Relaxed structures: Fm-3m GeTe(100) on Ibam Na3AgO2(110)

4 cells of GeTe(100) on 2 of Na3AgO2(110), with [001] along [001]; the film is strained by +1.4% and −1.9% in the plane and +0.2% along its normal. The learned potential PET-MAD placed the film on the substrate, for up to three pairs of terminations. DFT then relaxed up to 6 Å on each side of the interface, with the rest of the substrate held and the rest of the film rigid, and the same atoms of each slab alone.

The interface (20 Ag, 32 Ge, 60 Na, 40 O and 32 Te atoms), relaxed in r2SCAN+rVV10:
184
Lattice="5.8319 0 0 0 12.0514 0 0 0 60.48" pbc="T T F"
Na 4.107 0.372 6.72
Na 1.192 6.398 6.72
O 5.536 1.925 7.212
O 2.62 7.951 7.212
Na 4.37 3.701 7.836
Na 1.454 9.727 7.836
Na 1.273 3.345 7.874
Na 4.189 9.371 7.874
O 0.104 5.243 8.4
O 3.02 11.269 8.4
Ag 2.864 1.202 9.049
Ag 5.78 7.227 9.049
Ag 5.754 1.171 9.099
Ag 2.838 7.196 9.099
O 2.88 3.207 9.632
O 5.796 9.233 9.632
Na 1.472 4.893 10.224
Na 4.392 4.91 10.218
Na 1.476 10.936 10.218
Na 4.388 10.919 10.224
O 0.014 0.518 11.076
O 2.93 6.544 11.076
Na 1.443 2.382 11.465
Na 4.363 2.386 11.46
Na 1.447 8.412 11.46
Na 4.359 8.408 11.465
O 5.826 4.226 11.902
O 2.91 10.252 11.902
Na 1.458 5.903 12.723
Na 4.374 5.903 12.723
Na 1.458 11.929 12.723
Na 4.374 11.929 12.723
O 2.916 1.617 13.207
O 0 7.643 13.207
Ag 0 3.59 13.882
Ag 2.916 3.59 13.882
Ag 0 9.616 13.882
Ag 2.916 9.616 13.882
O 2.916 5.564 14.556
O 0 11.589 14.556
Na 1.458 1.278 15.04
Na 4.374 1.278 15.04
Na 1.458 7.303 15.04
Na 4.374 7.303 15.04
O 0 2.949 15.866
O 2.916 8.975 15.866
Na 1.458 4.799 16.294
Na 4.374 4.799 16.294
Na 1.458 10.825 16.294
Na 4.374 10.825 16.294
O 2.916 0.623 16.723
O 0 6.649 16.723
Na 1.458 2.295 17.549
Na 4.374 2.295 17.549
Na 1.458 8.32 17.549
Na 4.374 8.32 17.549
O 2.916 4.035 18.033
O 0 10.06 18.033
Ag 0 6.008 18.707
Ag 2.916 6.008 18.707
Ag 0 12.034 18.707
Ag 2.916 12.034 18.707
O 0 1.955 19.382
O 2.916 7.981 19.382
Na 1.458 3.695 19.866
Na 4.374 3.695 19.866
Na 1.458 9.721 19.866
Na 4.374 9.721 19.866
O 0 5.367 20.692
O 2.916 11.392 20.692
Na 1.458 1.191 21.12
Na 4.374 1.191 21.12
Na 1.458 7.217 21.12
Na 4.374 7.217 21.12
O 2.916 3.041 21.549
O 0 9.067 21.549
Na 1.458 4.712 22.375
Na 4.374 4.712 22.375
Na 1.458 10.738 22.375
Na 4.374 10.738 22.375
O 0 0.426 22.859
O 2.916 6.452 22.859
Ag 0 2.4 23.533
Ag 2.916 2.4 23.533
Ag 0 8.425 23.533
Ag 2.916 8.425 23.533
O 0 4.373 24.208
O 2.916 10.398 24.208
Na 1.458 0.087 24.692
Na 4.374 0.087 24.692
Na 1.458 6.113 24.692
Na 4.374 6.113 24.692
O 2.913 1.768 25.517
O 0.009 7.787 25.502
Na 4.371 9.629 25.936
Na 1.48 3.598 25.974
Na 4.381 3.592 25.983
Na 1.465 9.628 25.953
O 5.817 11.499 26.337
O 2.921 5.431 26.409
Na 4.388 7.086 27.126
Na 1.424 1.105 27.224
Na 4.326 1.109 27.242
Na 1.486 7.136 27.195
O 2.933 8.823 27.731
O 0.007 2.749 27.873
Ag 0.08 4.749 28.335
Ag 5.828 10.822 28.284
Ag 3.003 4.837 28.437
Ag 2.923 10.805 28.365
O 0.018 6.747 28.851
O 2.806 0.749 28.968
Na 4.453 8.401 29.379
Na 1.615 2.592 29.721
Na 4.419 2.157 29.81
Na 1.5 8.256 29.793
O 0.06 9.993 30.194
O 3.276 4.058 30.409
Na 5.013 5.815 30.697
Na 1.93 11.732 30.8
Ge 4.595 10.464 31.426
Ge 3.255 4.265 32.259
Te 3.578 7.864 32.37
Te 3.504 1.515 32.936
Te 0.573 4.452 32.913
Ge 0.369 1.752 33.03
Ge 0.734 7.867 33.066
Te 0.737 10.576 33.236
Ge 3.373 1.394 35.83
Te 0.582 1.584 35.848
Ge 0.459 4.656 35.841
Te 0.636 7.584 35.839
Te 3.528 4.604 35.937
Te 3.47 10.62 35.948
Ge 3.473 7.415 36.022
Ge 0.355 10.725 35.97
Ge 0.603 1.578 38.861
Te 3.518 1.578 38.861
Te 0.603 4.591 38.861
Ge 3.518 4.591 38.861
Ge 0.603 7.604 38.861
Te 3.518 7.604 38.861
Te 0.603 10.617 38.861
Ge 3.518 10.617 38.861
Te 0.603 1.578 41.839
Ge 3.518 1.578 41.839
Ge 0.603 4.591 41.839
Te 3.518 4.591 41.839
Te 0.603 7.604 41.839
Ge 3.518 7.604 41.839
Ge 0.603 10.617 41.839
Te 3.518 10.617 41.839
Ge 0.603 1.578 44.816
Te 3.518 1.578 44.816
Te 0.603 4.591 44.816
Ge 3.518 4.591 44.816
Ge 0.603 7.604 44.816
Te 3.518 7.604 44.816
Te 0.603 10.617 44.816
Ge 3.518 10.617 44.816
Te 0.603 1.578 47.794
Ge 3.518 1.578 47.794
Ge 0.603 4.591 47.794
Te 3.518 4.591 47.794
Te 0.603 7.604 47.794
Ge 3.518 7.604 47.794
Ge 0.603 10.617 47.794
Te 3.518 10.617 47.794
Te 3.552 1.475 50.8
Te 0.636 4.488 50.8
Te 3.552 7.5 50.8
Te 0.636 10.513 50.8
Ge 0.562 1.663 50.905
Ge 3.478 4.676 50.905
Ge 0.562 7.689 50.905
Ge 3.478 10.702 50.905
Ge 3.451 1.742 53.582
Ge 0.535 4.754 53.582
Ge 3.451 7.767 53.582
Ge 0.535 10.78 53.582
Te 0.638 1.459 53.762
Te 3.554 4.472 53.762
Te 0.638 7.485 53.762
Te 3.554 10.497 53.762

The strained slab of Fm-3m GeTe(100) alone (32 Ge and 32 Te atoms), relaxed in r2SCAN+rVV10:
64
Lattice="5.8319 0 0 0 12.0514 0 0 0 34.56" pbc="T T F"
Te 3.524 1.51 6.847
Te 0.608 4.522 6.847
Te 3.524 7.535 6.847
Te 0.608 10.548 6.847
Ge 0.524 1.772 7.036
Ge 3.44 4.785 7.036
Ge 0.524 7.798 7.036
Ge 3.44 10.81 7.036
Ge 3.469 1.72 9.679
Ge 0.553 4.732 9.679
Ge 3.469 7.745 9.679
Ge 0.553 10.758 9.679
Te 0.618 1.525 9.793
Te 3.534 4.538 9.793
Te 0.618 7.551 9.793
Te 3.534 10.564 9.793
Ge 0.594 1.604 12.819
Te 3.51 1.604 12.819
Te 0.594 4.617 12.819
Ge 3.51 4.617 12.819
Ge 0.594 7.63 12.819
Te 3.51 7.63 12.819
Te 0.594 10.643 12.819
Ge 3.51 10.643 12.819
Te 0.594 1.604 15.797
Ge 3.51 1.604 15.797
Ge 0.594 4.617 15.797
Te 3.51 4.617 15.797
Te 0.594 7.63 15.797
Ge 3.51 7.63 15.797
Ge 0.594 10.643 15.797
Te 3.51 10.643 15.797
Ge 0.594 1.604 18.775
Te 3.51 1.604 18.775
Te 0.594 4.617 18.775
Ge 3.51 4.617 18.775
Ge 0.594 7.63 18.775
Te 3.51 7.63 18.775
Te 0.594 10.643 18.775
Ge 3.51 10.643 18.775
Te 0.594 1.604 21.753
Ge 3.51 1.604 21.753
Ge 0.594 4.617 21.753
Te 3.51 4.617 21.753
Te 0.594 7.63 21.753
Ge 3.51 7.63 21.753
Ge 0.594 10.643 21.753
Te 3.51 10.643 21.753
Te 3.543 1.501 24.758
Te 0.627 4.514 24.758
Te 3.543 7.527 24.758
Te 0.627 10.539 24.758
Ge 0.554 1.69 24.863
Ge 3.47 4.702 24.863
Ge 0.554 7.715 24.863
Ge 3.47 10.728 24.863
Ge 3.443 1.768 27.54
Ge 0.527 4.78 27.54
Ge 3.443 7.793 27.54
Ge 0.527 10.806 27.54
Te 0.63 1.485 27.72
Te 3.546 4.498 27.72
Te 0.63 7.511 27.72
Te 3.546 10.523 27.72
